Crystal record: KSn2AsBr2 (P-6m2)

The formula and the starting structure were drawn at random, so another structure may well be more stable.

Method
GPAW relaxed the cell in PBEsol, with GPAW's PBE PAW data sets, plane waves to 550 eV, Gaussian smearing of 0.02 eV. A copy was also relaxed with the machine-learned potential PET-MAD-S 1.6, r2SCAN (VASP) and rev-vdW-DF2 (VASP).

Computing times, on virtual CPUs of a shared server
Method | k-points | One run
PBEsol (GPAW) | 7×7×2 | 64 s on 2 CPUs
rev-vdW-DF2 (VASP) | 7×7×2 | not given
r2SCAN (VASP) | 7×7×2 | not given
PET-MAD-S 1.6 | n/a | under 1 s on 1 CPU
One run is the wall time to compute the 6-atom cell from scratch, at fixed geometry with those k-points, plus any analysis of its bands, orbitals and charges, which differs between methods.

The formation energy's elemental references include the Br2 molecule.

Properties
Property | PBEsol | PET-MAD-S 1.6 | r2SCAN | rev-vdW-DF2
Formation energy (eV/atom) | −0.780 | −0.851 | −0.831 | −0.869
Volume per atom (Å³) | 29.96 | 31.01 | 31.18 | 30.90
Bulk modulus (GPa) | 32 | 31 | n/a | 31
Highest TO phonon at Γ (cm⁻¹) | 162 | 189 | n/a | 159

It has no band gap in PBEsol.

Stability
At 0 K, PBEsol finds no imaginary vibration at the zone centre.

Structure
data_KSn2AsBr2
_symmetry_space_group_name_H-M 'P-6m2'
_symmetry_Int_Tables_number 187
_cell_length_a 4.167
_cell_length_b 4.167
_cell_length_c 11.956
_cell_angle_alpha 90
_cell_angle_beta 90
_cell_angle_gamma 120
loop_
_atom_site_label
_atom_site_fract_x
_atom_site_fract_y
_atom_site_fract_z
K1 0.6667 0.3333 0.5
As1 0.3333 0.6667 0
Br1 0 0 0.324
Sn1 0.6667 0.3333 0.1403

K has 6 Br at 3.20 Å.